Relaxed crystal structures

WMoN4 (P-6m2), relaxed in r2SCAN:
{"group": "P-6m2", "cell": {"a": 2.914, "c": 7.731}, "sites": [["W", "1c", "1/3", "2/3", 0], ["Mo", "1f", "2/3", "1/3", 0.5], ["N", "2g", 0, 0, 0.1604], ["N", "2g", 0, 0, 0.3402]]}

WN2 (P63/mmc), relaxed in r2SCAN:
{"group": "P6_3/mmc", "cell": {"a": 2.916, "c": 7.747}, "sites": [["W", "2c", "1/3", "2/3", 0.25], ["N", "4e", 0, 0, 0.0905]]}

MoN2 (P63/mmc), relaxed in r2SCAN:
{"group": "P6_3/mmc", "cell": {"a": 2.912, "c": 7.716}, "sites": [["Mo", "2c", "1/3", "2/3", 0.25], ["N", "4e", 0, 0, 0.0893]]}

MgWMoN4 (R3m), relaxed in r2SCAN:
{"group": "R3m", "cell": {"a": 2.912, "c": 27.399}, "sites": [["Mg", "3a", 0, 0, 0.5], ["W", "3a", 0, 0, 0.737], ["Mo", "3a", 0, 0, 0.2621], ["N", "3a", 0, 0, 0.0248], ["N", "3a", 0, 0, 0.9741], ["N", "3a", 0, 0, 0.1174], ["N", "3a", 0, 0, 0.882]]}

MgWMo2N6 (R3m), relaxed in r2SCAN:
{"group": "R3m", "cell": {"a": 2.91, "c": 39.027}, "sites": [["Mg", "3a", 0, 0, 0.5], ["W", "3a", 0, 0, 0.7657], ["Mo", "3a", 0, 0, 0.3332], ["Mo", "3a", 0, 0, 0.2337], ["N", "3a", 0, 0, 0.1321], ["N", "3a", 0, 0, 0.0671], ["N", "3a", 0, 0, 0.0315], ["N", "3a", 0, 0, 0.968], ["N", "3a", 0, 0, 0.9324], ["N", "3a", 0, 0, 0.8675]]}

MgWMo2N6 (R3m), relaxed in r2SCANh:
{"group": "R3m", "cell": {"a": 2.901, "c": 38.91}, "sites": [["Mg", "3a", 0, 0, 0.5], ["W", "3a", 0, 0, 0.7657], ["Mo", "3a", 0, 0, 0.3332], ["Mo", "3a", 0, 0, 0.2337], ["N", "3a", 0, 0, 0.1321], ["N", "3a", 0, 0, 0.0671], ["N", "3a", 0, 0, 0.0314], ["N", "3a", 0, 0, 0.968], ["N", "3a", 0, 0, 0.9324], ["N", "3a", 0, 0, 0.8676]]}

MgWMoN4 (P2/m), relaxed in r2SCAN:
{"group": "P2/m", "cell": {"a": 5.046, "b": 2.913, "c": 9.284, "beta": 100.44}, "sites": [["Mg", "1g", 0.5, 0, 0.5], ["Mg", "1f", 0, 0.5, 0.5], ["W", "2m", 0.7386, 0, 0.2124], ["Mo", "2n", 0.2363, 0.5, 0.2122], ["N", "2m", 0.023, 0, 0.0758], ["N", "2n", 0.5276, 0.5, 0.0764], ["N", "2m", 0.1155, 0, 0.3532], ["N", "2n", 0.6198, 0.5, 0.3531]]}

Mg2WMoN4 (P-6m2), relaxed in r2SCAN:
{"group": "P-6m2", "cell": {"a": 2.909, "c": 10.546}, "sites": [["Mg", "2g", 0, 0, 0.2505], ["W", "1c", "1/3", "2/3", 0], ["Mo", "1f", "2/3", "1/3", 0.5], ["N", "2i", "2/3", "1/3", 0.1231], ["N", "2h", "1/3", "2/3", 0.3777]]}

ZnWMoN4 (R3m), relaxed in r2SCAN:
{"group": "R3m", "cell": {"a": 2.908, "c": 27.686}, "sites": [["Zn", "3a", 0, 0, 0.5], ["W", "3a", 0, 0, 0.736], ["Mo", "3a", 0, 0, 0.2626], ["N", "3a", 0, 0, 0.0243], ["N", "3a", 0, 0, 0.9741], ["N", "3a", 0, 0, 0.1159], ["N", "3a", 0, 0, 0.8827]]}

Mg3W2Mo3N10 (R3m), relaxed in r2SCAN:
{"group": "R3m", "cell": {"a": 2.91, "c": 70.671}, "sites": [["Mg", "3a", 0, 0, 0.4251], ["Mg", "3a", 0, 0, 0.4999], ["Mg", "3a", 0, 0, 0.5746], ["W", "3a", 0, 0, 0.1292], ["W", "3a", 0, 0, 0.8706], ["Mo", "3a", 0, 0, 0.7213], ["Mo", "3a", 0, 0, 0.3333], ["Mo", "3a", 0, 0, 0.2784], ["N", "3a", 0, 0, 0.0175], ["N", "3a", 0, 0, 0.9824], ["N", "3a", 0, 0, 0.037], ["N", "3a", 0, 0, 0.9627], ["N", "3a", 0, 0, 0.0728], ["N", "3a", 0, 0, 0.9269], ["N", "3a", 0, 0, 0.7775], ["N", "3a", 0, 0, 0.8142], ["N", "3a", 0, 0, 0.2223], ["N", "3a", 0, 0, 0.1855]]}

Mg3W2Mo3N10 (Cmcm), relaxed in r2SCAN:
{"group": "Cmcm", "cell": {"a": 14.556, "b": 5.019, "c": 10.629}, "sites": [["Mg", "4a", 0, 0, 0], ["Mg", "8e", 0.1997, 0, 0], ["Mo", "4c", 0, 0.3403, 0.25], ["Mo", "8g", 0.1962, 0.3378, 0.25], ["W", "8g", 0.3981, 0.3222, 0.25], ["N", "8f", 0, 0.6765, 0.137], ["N", "16h", 0.2042, 0.6715, 0.1334], ["N", "16h", 0.401, 0.6527, 0.1349]]}

Mg3W2Mo3N10 (P63/mmc), relaxed in r2SCAN:
{"group": "P6_3/mmc", "cell": {"a": 2.911, "c": 47.075}, "sites": [["Mg", "2a", 0, 0, 0], ["Mg", "4e", 0, 0, 0.1122], ["W", "4f", "1/3", "2/3", 0.0561], ["Mo", "2b", 0, 0, 0.25], ["Mo", "4f", "2/3", "1/3", 0.1679], ["N", "4f", "2/3", "1/3", 0.0285], ["N", "4f", "2/3", "1/3", 0.0837], ["N", "4f", "1/3", "2/3", 0.1407], ["N", "4f", "1/3", "2/3", 0.1944], ["N", "4f", "1/3", "2/3", 0.2236]]}
